Relaxed structures: amorphous Ge29Se45.4Te25.6

A learned potential made each cell by melting and quenching, and set its density. DFT then relaxed only the atoms.

A cell of the glass (Ge23Se36Te20), relaxed in r2SCAN-D3:
79
Lattice="13.8163 0 0 0 13.8163 0 0 0 13.8163" pbc="T T T"
Ge 9.496 6.08 0.558
Te 10.713 0.345 0.702
Se 6.713 10.198 0.728
Se 8.14 0.645 0.912
Ge 0.882 4.929 0.998
Ge 1.222 12.396 1.088
Se 9.998 3.904 1.159
Ge 10.291 11.612 1.152
Se 13.486 2.897 1.265
Te 3.927 12.9 1.34
Ge 7.565 3.344 1.454
Ge 7.28 8.003 1.496
Se 12.353 10.549 1.816
Te 3.273 4.927 1.988
Se 13.337 6.627 2.043
Te 3.495 2.009 2.211
Te 3.666 8.263 2.176
Se 9.464 7.657 2.348
Ge 3.919 10.843 3.003
Se 8.902 11.416 3.039
Ge 1.041 2.264 3.1
Se 5.791 7.389 3.217
Se 7.462 3.247 3.903
Se 1.722 11.08 3.921
Se 13.775 0.388 4.046
Te 9.336 1.498 4.172
Se 5.79 11.042 4.418
Se 1.054 4.091 4.659
Se 10.44 12.275 4.666
Se 12.734 3.738 5.616
Se 1.065 7.497 5.706
Te 12.377 7.547 5.923
Ge 1.719 9.775 5.873
Ge 13.192 1.47 6.092
Ge 8.643 11.32 6.137
Se 3.694 13.391 6.261
Se 8.971 7.149 6.562
Ge 9.537 1.405 6.749
Te 6.647 8.195 6.71
Ge 5.232 11.562 6.763
Se 3.743 9.499 7.094
Te 0.052 11.337 7.126
Se 11.568 0.187 7.242
Te 7.579 13.611 7.434
Se 1.244 1.553 7.579
Ge 1.943 13.087 7.731
Te 9.661 3.644 8.079
Te 10.25 10.778 8.221
Ge 9.888 8.242 8.463
Te 12.136 6.973 8.638
Se 2.353 6.644 8.835
Ge 6.471 7.609 9.234
Se 5.975 5.272 9.448
Ge 2.742 9.082 9.451
Te 13.247 2.639 9.811
Ge 7.796 12.247 9.833
Se 13.113 10.943 10.01
Se 2.782 12.695 9.961
Se 3.381 3.213 10.15
Se 8.556 7.748 10.36
Ge 9.761 2.628 10.479
Se 4.997 8.928 10.531
Te 3.798 5.715 10.673
Te 9.857 13.787 10.909
Se 1.528 2.379 11.327
Ge 0.88 12.159 11.305
Te 5.782 13.36 11.43
Se 7.736 3.125 11.613
Se 11.597 3.588 11.609
Se 11.673 10.73 11.943
Ge 7.747 0.842 12.309
Te 0.721 5.754 12.34
Se 10.843 6.994 12.635
Te 0.077 0.178 12.962
Se 1.585 10.522 13.07
Te 8.8 10.5 13.119
Ge 13.107 9.756 13.532
Se 7.266 6.395 13.557
Ge 12.938 7.319 13.64

A cell of the glass (Ge23Se36Te20), relaxed in r2SCAN-D3:
79
Lattice="13.8163 0 0 0 13.8163 0 0 0 13.8163" pbc="T T T"
Te 12.597 6.845 0.413
Se 0.684 2.749 0.549
Ge 10.323 5.604 0.648
Se 4.365 7.54 0.672
Se 7.77 13.808 0.851
Se 6.444 3.8 1.135
Ge 1.057 0.5 1.314
Ge 8.165 2.148 1.525
Ge 12.418 2.386 1.596
Se 13.774 10.586 1.96
Te 9.851 10.389 2.126
Se 12.707 0.144 2.295
Te 3.351 13.775 2.452
Se 9.122 5.895 2.654
Te 1.976 9.213 2.814
Te 6.284 11.734 2.986
Se 1.895 5.517 3.329
Te 5.363 3.885 3.411
Se 12.388 3.882 3.407
Ge 12.054 9.97 3.459
Se 12.229 7.448 3.718
Se 8.981 2.046 3.758
Ge 10.091 4.12 3.864
Se 6.215 6.129 4.316
Te 5.312 9.497 4.38
Ge 0.561 6.806 4.79
Se 7.929 12.465 4.761
Ge 3.099 0.407 5.003
Se 1.109 1.734 5.207
Ge 1.801 4.018 5.247
Se 1.519 8.904 5.285
Se 12.366 11.271 5.407
Te 9.07 9.105 5.513
Ge 10.745 7.143 5.752
Se 2.445 12.136 6.017
Se 5.091 1.145 6.104
Se 10.148 4.865 6.1
Ge 4.597 6.438 6.246
Se 3.838 4.058 6.341
Ge 4.549 11.063 6.332
Ge 6.226 12.904 6.377
Se 0.12 5.215 6.476
Ge 11.039 10.082 7.053
Se 12.125 7.9 7.497
Te 6.371 5.188 7.996
Te 8.087 13.206 8.192
Ge 8.726 6.607 8.261
Se 4.843 10.014 8.449
Te 0.82 10.986 8.605
Se 11.469 13.427 8.849
Te 2.251 6.913 9.046
Ge 2.744 9.425 9.45
Ge 10.464 11.215 9.385
Se 9.672 4.856 9.74
Te 7.227 1.465 9.762
Te 4.924 3.898 10.046
Se 8.932 8.451 9.951
Se 3.634 13.274 10.12
Se 0.266 1.121 10.604
Te 13.003 10.519 10.827
Ge 3.927 6.136 10.907
Ge 12.54 13.152 10.937
Se 5.782 7.613 10.983
Ge 9.994 6.709 11.115
Ge 5.721 13.699 11.197
Te 7.157 11.526 11.267
Te 12.582 6.704 11.489
Ge 2.219 0.431 11.733
Se 2.736 9.881 11.796
Se 3.408 2.265 12.627
Ge 4.759 8.965 12.604
Se 10.915 13.313 12.732
Se 8.727 6.638 13.104
Se 5.389 0.946 13.306
Te 2.743 6.024 13.262
Te 10.542 10.815 13.297
Se 6.252 10.589 13.444
Se 1.514 12.708 13.4
Te 10.377 2.974 13.783

A cell of the glass (Ge23Se36Te21), relaxed in r2SCAN-D3:
80
Lattice="13.8844 0 0 0 13.8844 0 0 0 13.8844" pbc="T T T"
Ge 4.011 2.85 0.121
Te 12.091 3.671 0.228
Ge 2.477 9.015 0.38
Se 0.928 10.824 0.596
Se 9.623 9.422 0.931
Te 2.25 1.117 1.346
Se 1.619 6.984 1.334
Te 5.539 12.538 1.529
Se 4.383 9.145 1.744
Se 8.247 4.477 1.809
Ge 4.146 6.681 2.01
Te 9.053 0.365 2.199
Se 11.575 6.779 2.374
Ge 4.226 0.482 2.809
Ge 7.7 2.46 3.048
Se 5.331 2.643 3.095
Ge 10.021 5.214 3.255
Se 12.452 10.372 3.511
Se 11.507 3.386 3.597
Te 6.432 11.147 3.664
Ge 11.482 8.333 4.196
Te 6.257 6.215 4.31
Te 8.71 12.674 4.35
Se 2.207 9.589 4.51
Se 9.248 8.693 4.839
Ge 8.757 6.375 5.047
Te 3.292 13.698 5.157
Se 2.189 5.866 5.317
Se 8.11 2.876 5.401
Ge 0.008 9.876 5.35
Ge 10.446 2.625 5.523
Se 11.347 0.474 5.75
Se 12.91 7.811 6.044
Ge 2.948 7.999 6.123
Te 5.533 8.012 6.329
Te 3.666 4.121 6.352
Te 5.559 0.307 6.516
Te 13.766 11.939 6.912
Se 11.272 4.116 7.211
Te 6.379 11.609 7.243
Ge 9.482 5.71 7.305
Ge 10.757 0.16 8.058
Se 2.087 3.116 8.083
Se 10.279 11.743 8.361
Se 8.578 1.044 8.526
Te 2.07 8.488 8.536
Se 10.355 7.537 8.581
Se 7.649 5.104 8.715
Ge 1.322 10.976 8.836
Ge 8.115 12.62 8.921
Se 12.418 1.16 9.346
Te 2.858 12.99 9.384
Se 5.404 2.147 9.584
Ge 10.909 3.051 9.838
Ge 8.486 6.974 9.905
Ge 3.47 3.492 9.975
Te 6.65 8.796 10.014
Se 4.153 5.769 10.07
Se 12.868 4.591 10.231
Se 13.79 10.645 10.731
Se 10.361 9.892 11.177
Se 7.526 12.571 11.27
Te 6.756 2.926 11.594
Ge 8.053 10.301 11.595
Se 2.264 2.714 11.841
Se 3.214 12.454 11.83
Se 3.013 8.599 12.007
Ge 11.988 5.417 12.181
Te 9.254 6.092 12.342
Ge 3.634 6.323 12.318
Ge 0.967 11.965 12.391
Se 13.733 0.152 12.751
Te 10.248 2.055 12.81
Te 11.252 13.337 12.751
Se 12.832 7.537 12.859
Ge 10.593 8.333 12.939
Se 5.916 1.32 13.339
Te 1.55 5.019 13.279
Se 5.414 6.029 13.781
Se 7.523 9.523 13.798

A cell of the glass (Ge23Se36Te20), relaxed in r2SCAN-D3:
79
Lattice="13.8163 0 0 0 13.8163 0 0 0 13.8163" pbc="T T T"
Ge 12.431 12.085 0.048
Se 2.77 9.764 0.258
Ge 9.294 0.954 0.552
Se 12.62 9.901 0.965
Te 1.589 2.475 1.089
Se 8.189 3.179 1.094
Ge 0.623 0.092 1.463
Se 12.094 13.653 1.837
Te 11.733 5.651 2.1
Se 4.03 6.153 2.444
Se 7.27 8.378 2.986
Te 6.29 12.605 3.075
Te 0.89 8.474 3.203
Se 1.714 12.693 3.208
Te 8.731 13.728 3.639
Se 10.257 4.5 3.822
Ge 12.473 7.352 3.932
Ge 5.225 7.559 3.893
Te 10.242 10.705 3.906
Se 4.007 2.343 4.1
Te 13.627 2.494 4.113
Te 2.061 6.076 4.064
Ge 6.493 10.282 4.194
Se 4.187 9.67 4.377
Se 10.73 8.429 5.073
Ge 2.045 2.213 5.447
Ge 11.971 4.126 5.386
Ge 0.621 12.874 5.357
Se 13.164 6.117 5.901
Se 12.198 13.695 5.968
Se 6.528 4.809 6.052
Ge 4.783 3.192 6.209
Se 5.342 6.808 6.159
Te 0.211 10.464 6.204
Ge 9.21 11.376 6.21
Se 8.756 13.72 6.181
Se 7.155 10.24 6.484
Se 2.133 0.224 6.743
Se 2.619 3.982 6.93
Se 10.692 3.343 7.148
Ge 12.399 11.905 7.641
Se 5.598 1.529 7.655
Ge 12.299 1.763 8.083
Se 10.4 10.755 8.162
Te 2.44 8.85 8.306
Te 3.962 11.095 8.462
Se 10.281 0.801 9.211
Se 4.609 4.892 9.396
Se 0.915 5.649 9.392
Se 13.525 12.669 9.604
Se 7.419 7.735 9.782
Ge 5.246 2.461 9.903
Te 11.139 6.352 10.274
Te 2.407 2.013 10.525
Te 3.614 7.897 10.638
Ge 6.458 5.767 10.706
Se 3.046 11.997 10.661
Ge 11.801 0.009 10.784
Te 8.088 3.749 10.762
Ge 13.549 6.894 11.033
Ge 2.58 4.838 11.06
Se 13.769 9.305 11.129
Se 12.822 1.812 11.922
Ge 3.798 10.121 11.941
Ge 7.24 8.613 12.021
Se 10.682 12.324 12.268
Te 6.756 0.309 12.423
Se 6.101 10.646 12.411
Te 10.128 6.635 12.755
Se 9.382 9.039 12.923
Ge 3.275 1.825 12.982
Ge 6.914 2.882 12.962
Te 10.727 2.751 13.127
Te 5.946 6.654 13.104
Se 0.81 12.722 13.21
Se 4.712 3.703 13.402
Ge 0.589 9.012 13.382
Te 0.463 6.424 13.534
Se 4.594 13.793 13.767

A cell of the glass (Ge23Se36Te20), relaxed in r2SCAN-D3:
79
Lattice="13.8163 0 0 0 13.8163 0 0 0 13.8163" pbc="T T T"
Ge 4.887 2.825 0.354
Se 9.783 13.788 0.41
Se 9.37 5.546 0.514
Ge 10.548 7.617 0.615
Te 1.544 9.666 0.72
Ge 0.251 7.147 0.79
Se 9.05 9.507 0.755
Te 13.677 3.544 1.099
Se 5.501 9.944 1.331
Se 3.883 4.43 1.825
Te 6.364 1.181 1.882
Te 13.076 0.568 2.025
Se 12.178 7.944 2.24
Ge 7.33 8.761 2.214
Se 7.183 6.385 2.469
Ge 1.99 3.205 2.558
Te 3.38 9.061 2.62
Te 12.319 11.719 2.795
Se 2.414 0.873 2.939
Se 9.067 3 3.131
Ge 4.604 1.233 3.783
Te 11.13 2.768 4.333
Se 0.77 7.837 4.407
Ge 8.309 6.921 4.502
Se 7.826 9.247 4.518
Se 1.177 4.011 4.64
Se 1.088 11.9 4.668
Te 8.911 12.835 4.66
Se 10.629 6.474 4.775
Te 4.868 12.612 5.014
Ge 11.426 12.13 5.203
Se 5.073 2.889 5.465
Ge 0.328 9.851 5.65
Ge 3.03 3.925 6.132
Se 11.796 9.954 6.106
Se 8.248 0.691 6.449
Se 7.49 5.756 6.411
Se 3.677 6.194 6.528
Ge 1.489 7.116 6.588
Te 2.57 12.811 6.586
Te 12.613 0.111 6.769
Ge 9.882 5.608 6.871
Te 10.606 3.137 7.149
Ge 6.333 13.291 7.132
Te 13.431 5.47 7.369
Se 1.561 9.27 7.603
Se 6.682 11.135 8.112
Se 2.525 2.868 8.206
Ge 7.895 7.703 8.411
Se 10.027 11.596 8.61
Se 10.359 7.008 8.698
Se 5.102 0.486 8.946
Se 4.861 8.316 8.944
Ge 11.943 12.951 9.123
Ge 1.02 4.361 9.271
Se 5.379 4.504 9.524
Te 7.77 5.436 9.883
Ge 5.953 12.368 10.017
Te 0.347 12.402 10.177
Ge 4.364 6.426 10.354
Te 1.809 6.492 10.546
Ge 8.497 1.4 10.605
Se 11.005 0.855 10.687
Ge 9.216 11.162 10.777
Se 0.052 3.033 10.945
Se 8.097 9.06 11.013
Ge 5.646 9.152 11.008
Se 4.545 11.193 11.502
Se 7.731 12.944 11.607
Se 11.097 10.913 12.135
Te 12.22 7.226 12.404
Se 5.094 7.391 12.445
Te 10.991 4.561 12.552
Ge 1.69 3.833 12.73
Ge 11.366 13.234 12.683
Se 3.21 1.822 12.833
Se 6.442 4.079 12.971
Te 8.55 2.318 13.22
Te 0.048 13.462 13.214

A cell of the glass (Ge23Se36Te20), relaxed in r2SCAN-D3:
79
Lattice="13.8163 0 0 0 13.8163 0 0 0 13.8163" pbc="T T T"
Ge 3.587 3.635 0.039
Te 6.991 10.788 0.32
Se 7.861 13.147 0.309
Se 4.917 7.136 0.508
Se 2.366 12.57 0.953
Ge 12.347 1.316 1.186
Se 0.039 4.899 1.312
Se 11.688 12.586 1.285
Ge 0.85 10.76 1.366
Se 9.912 1.901 1.811
Se 2.051 8.725 1.791
Ge 9.494 13.378 2.005
Se 10.562 5.251 2.159
Se 3.567 3.404 2.397
Se 8 8.073 2.512
Ge 1.237 3.556 2.887
Te 11.758 8.856 3
Ge 12.859 11.18 3.014
Se 6.94 4.377 3.146
Ge 8.658 5.974 3.366
Te 13.668 1.477 3.567
Se 6.277 0.989 3.748
Te 5.551 10.915 3.877
Se 9.297 12.185 4.035
Ge 7.164 8.958 4.592
Ge 7.605 2.728 4.748
Te 10.177 2.107 4.84
Se 1.466 4.977 4.81
Ge 7.086 12.813 4.761
Te 2.068 11.901 5.12
Ge 13.295 12.584 5.087
Se 12.991 5.171 5.252
Se 9.503 6.045 5.572
Te 5.57 7.239 5.726
Ge 10.894 8.791 5.698
Se 8.683 9.736 6.246
Se 1.537 8.249 6.267
Se 12.23 10.877 6.608
Te 2.775 0.167 6.758
Ge 7.429 5.797 6.803
Se 6.88 3.471 6.924
Se 10.228 0.946 7.161
Te 7.08 13.22 7.342
Ge 12.938 4.497 7.521
Ge 13.601 9.161 7.584
Se 4.744 10.337 7.702
Se 11.691 7.792 8.036
Ge 4.618 12.681 8.057
Ge 2.859 8.956 8.152
Se 13.428 2.14 8.295
Se 10.802 4.671 8.528
Se 0.884 5.511 8.731
Ge 10.95 2.345 8.911
Te 3.909 6.776 9.154
Te 8.162 6.375 9.256
Se 1.046 9.761 9.483
Te 10.574 11.975 9.502
Se 3.286 2.703 9.557
Ge 1.049 3.41 9.827
Te 8.097 10.864 9.996
Te 6.118 7.895 10.328
Se 5.222 13.294 10.33
Te 11.505 8.405 10.834
Se 1.468 13.341 10.924
Ge 3.43 0.833 11.031
Se 10.262 2.002 11.137
Te 11.381 13.55 11.525
Se 0.055 3.255 11.934
Se 3.623 10.024 12.028
Se 1.613 6.785 12.104
Te 8.744 9.56 12.345
Ge 1.991 11.721 12.588
Te 5.404 5.175 12.817
Se 13.765 10.585 12.941
Se 4.114 1.382 13.23
Ge 1.436 4.706 13.25
Te 12.111 7.659 13.397
Ge 2.952 8.213 13.478
Te 9.789 6.205 13.738
